Relaxed surfaces of Nb3P (P42/n)

Miller indices refer to the conventional cell with roughly a = 10.1 Å, c = 5.1 Å. A slab's termination, or an adsorbate's site, needn't be the most stable one. Unless it was free, the lattice is the bulk crystal's, which may come from another functional.

A (320) slab (96 Nb and 32 P atoms), relaxed in r2SCAN:
128
Lattice="5.1154 0 0 0 36.5604 0 0 0 29.0594" pbc="T T F"
Nb 1.134 0.885 7.716
Nb 4.983 35.069 7.747
P 2.423 35.238 7.973
P 4.924 2.995 8.241
Nb 2.389 3.468 8.354
Nb 3.651 0.826 8.994
Nb 0.059 5.449 8.986
Nb 3.947 8.041 9.027
P 2.608 5.851 9.246
Nb 4.211 31.596 9.273
Nb 1.398 33.133 9.324
P 0.175 10.114 9.563
Nb 2.706 10.565 9.695
Nb 3.795 34.402 10.036
Nb 1.399 30.304 10.175
Nb 1.157 35.922 10.21
Nb 1.391 7.892 10.286
Nb 5.049 12.543 10.389
Nb 1.046 1.997 10.482
Nb 1.184 15.106 10.481
Nb 3.697 3.515 10.674
P 2.506 12.927 10.654
P 0.252 28.062 10.739
P 4.951 17.127 11.112
Nb 2.417 17.581 11.232
Nb 1.305 4.878 11.303
Nb 2.7 27.614 11.256
P 2.704 32.187 11.272
Nb 3.925 6.392 11.499
Nb 3.675 0.522 11.674
Nb 3.927 29.95 11.715
Nb 4.032 9.045 11.792
Nb 3.71 14.937 11.784
Nb 0.09 19.548 11.882
Nb 3.958 22.098 11.854
Nb 0.132 32.387 11.931
Nb 1.399 10.574 12.004
P 2.642 19.942 12.166
P 4.988 34.969 12.293
P 0.157 24.146 12.499
Nb 2.72 24.709 12.5
P 2.398 2.56 12.628
Nb 2.467 34.355 12.559
Nb 3.795 11.932 12.688
Nb 1.188 13.45 12.91
Nb 4.972 26.681 12.875
Nb 1.414 7.544 12.97
Nb 1.229 29.255 13.072
Nb 1.206 0.318 13.24
Nb 4.994 2.822 13.245
Nb 1.376 21.954 13.15
Nb 1.078 16.096 13.34
P 0.096 5.409 13.554
Nb 3.744 17.598 13.561
P 2.383 26.925 13.599
Nb 2.625 4.8 13.826
P 2.697 9.587 13.934
Nb 2.501 31.776 13.88
P 5.024 31.141 14.132
Nb 1.349 18.967 14.212
Nb 3.956 20.453 14.417
Nb 3.895 7.337 14.519
Nb 0.102 9.863 14.542
Nb 3.686 14.619 14.541
Nb 3.686 28.973 14.518
Nb 0.102 33.728 14.517
Nb 3.895 36.254 14.54
Nb 3.956 23.139 14.642
Nb 1.349 24.624 14.847
P 5.024 12.45 14.927
P 2.697 34.004 15.125
Nb 2.625 2.23 15.233
Nb 2.501 11.815 15.18
P 0.096 1.622 15.505
P 2.383 16.667 15.46
Nb 3.744 25.993 15.499
Nb 1.078 27.496 15.72
Nb 4.994 4.208 15.815
Nb 1.206 6.713 15.819
Nb 1.376 21.638 15.909
Nb 1.229 14.336 15.988
Nb 1.188 30.142 16.149
Nb 1.414 36.048 16.09
Nb 4.972 16.91 16.184
P 2.398 4.471 16.431
Nb 3.795 31.659 16.371
Nb 2.467 9.236 16.5
Nb 2.72 18.882 16.559
P 0.157 19.445 16.561
P 4.988 8.623 16.767
P 2.642 23.649 16.893
Nb 0.132 11.204 17.128
Nb 1.399 33.017 17.056
Nb 3.958 21.493 17.205
Nb 0.09 24.043 17.177
Nb 3.927 13.642 17.345
Nb 3.71 28.655 17.275
Nb 4.032 34.547 17.267
Nb 3.675 6.509 17.385
Nb 3.925 0.638 17.561
Nb 1.305 2.153 17.756
P 2.704 11.404 17.788
Nb 2.7 15.977 17.804
Nb 2.417 26.011 17.827
P 4.951 26.465 17.948
P 0.252 15.529 18.32
Nb 3.697 3.516 18.385
P 2.506 30.665 18.405
Nb 1.046 5.034 18.577
Nb 1.184 28.486 18.579
Nb 5.049 31.048 18.67
Nb 1.157 7.67 18.849
Nb 1.391 35.7 18.773
Nb 1.399 13.287 18.885
Nb 3.795 9.19 19.023
Nb 2.706 33.026 19.365
P 0.175 33.478 19.497
Nb 1.398 10.459 19.736
P 2.608 1.18 19.814
Nb 4.211 11.995 19.786
Nb 3.947 35.55 20.032
Nb 0.059 1.582 20.073
Nb 3.651 6.204 20.065
Nb 2.389 3.563 20.705
P 4.924 4.036 20.818
P 2.423 8.353 21.087
Nb 1.134 6.146 21.344
Nb 4.983 8.522 21.312

A (310) slab (96 Nb and 32 P atoms), relaxed in r2SCAN:
128
Lattice="5.1154 0 0 0 32.0656 0 0 0 27.9373" pbc="T T F"
Nb 4.95 14.567 7.688
Nb 0.165 30.6 7.688
P 2.394 14.685 7.938
P 2.721 30.718 7.938
Nb 4.016 0.855 8.259
Nb 4.212 10.829 8.277
Nb 1.1 16.888 8.259
Nb 0.904 26.862 8.277
Nb 1.396 12.292 8.73
Nb 3.72 28.325 8.73
P 0.267 7.012 8.755
Nb 1.413 9.327 8.799
P 4.849 23.045 8.755
Nb 3.702 25.36 8.799
Nb 2.729 6.472 9.118
Nb 2.386 22.505 9.118
P 0.21 2.754 9.372
P 4.905 18.786 9.372
Nb 1.477 0.472 9.46
Nb 3.638 16.505 9.46
Nb 2.77 3.293 9.554
Nb 2.345 19.326 9.554
Nb 3.782 13.342 9.729
Nb 1.333 29.374 9.729
Nb 3.943 8.579 10.202
Nb 1.172 24.612 10.202
Nb 1.14 14.762 10.28
Nb 3.976 30.795 10.28
Nb 5.012 5.111 10.445
P 2.702 10.852 10.36
Nb 0.103 21.144 10.445
P 2.413 26.884 10.36
Nb 0.137 10.885 11.039
Nb 4.978 26.918 11.039
Nb 4.062 1.218 11.208
P 2.434 5.168 11.185
Nb 1.053 17.251 11.208
P 2.682 21.201 11.185
Nb 1.247 7.551 11.325
Nb 3.869 23.584 11.325
Nb 1.404 2.665 11.798
Nb 3.711 18.698 11.798
P 4.982 13.294 12.047
Nb 3.67 15.522 11.977
P 0.133 29.327 12.047
Nb 1.445 31.554 11.977
Nb 2.459 12.629 12.153
Nb 2.656 28.662 12.153
Nb 3.701 6.906 12.674
Nb 1.414 22.938 12.674
Nb 3.82 3.779 12.769
P 5.033 9.105 12.835
Nb 2.511 9.768 12.775
Nb 1.296 19.812 12.769
P 0.082 25.138 12.835
Nb 2.604 25.8 12.775
P 2.721 1.232 13.407
Nb 1.145 5.216 13.389
Nb 1.211 14.914 13.421
P 2.395 17.265 13.407
Nb 3.97 21.248 13.389
Nb 3.904 30.947 13.421
Nb 0.119 11.498 13.876
Nb 4.997 27.531 13.876
Nb 0.119 1.328 14.061
Nb 4.997 17.361 14.061
Nb 1.145 7.611 14.548
P 2.721 11.594 14.531
Nb 3.904 13.945 14.516
Nb 3.97 23.644 14.548
P 2.395 27.627 14.531
Nb 1.211 29.978 14.516
P 5.033 3.721 15.103
P 0.082 19.754 15.103
Nb 2.511 3.059 15.162
Nb 3.82 9.047 15.169
Nb 2.604 19.091 15.162
Nb 1.296 25.08 15.169
Nb 3.701 5.921 15.264
Nb 1.414 21.953 15.264
Nb 2.459 0.197 15.784
Nb 2.656 16.23 15.784
P 0.133 15.565 15.89
P 4.982 31.598 15.89
Nb 1.445 13.337 15.961
Nb 3.67 29.37 15.961
Nb 1.404 10.161 16.139
Nb 3.711 26.194 16.139
Nb 1.247 5.275 16.613
Nb 3.869 21.308 16.613
Nb 4.062 11.608 16.729
Nb 1.053 27.641 16.729
P 2.434 7.658 16.752
P 2.682 23.691 16.752
Nb 0.137 1.941 16.898
Nb 4.978 17.974 16.898
Nb 5.012 7.715 17.492
Nb 0.103 23.748 17.492
P 2.702 1.975 17.577
P 2.413 18.007 17.577
Nb 3.943 4.247 17.735
Nb 3.976 14.097 17.657
Nb 1.172 20.28 17.735
Nb 1.14 30.129 17.657
Nb 1.333 15.517 18.208
Nb 3.782 31.55 18.208
Nb 2.77 9.533 18.384
Nb 2.345 25.566 18.384
Nb 1.477 12.354 18.477
Nb 3.638 28.387 18.477
P 0.21 10.073 18.566
P 4.905 26.105 18.566
Nb 2.729 6.354 18.82
Nb 2.386 22.387 18.82
Nb 1.413 3.499 19.138
Nb 3.702 19.532 19.138
Nb 1.396 0.534 19.207
P 0.267 5.814 19.182
Nb 3.72 16.567 19.207
P 4.849 21.847 19.182
Nb 4.212 1.998 19.66
Nb 4.016 11.971 19.678
Nb 0.904 18.03 19.66
Nb 1.1 28.004 19.678
P 2.721 14.174 19.999
P 2.394 30.207 19.999
Nb 0.165 14.292 20.249
Nb 4.95 30.325 20.249
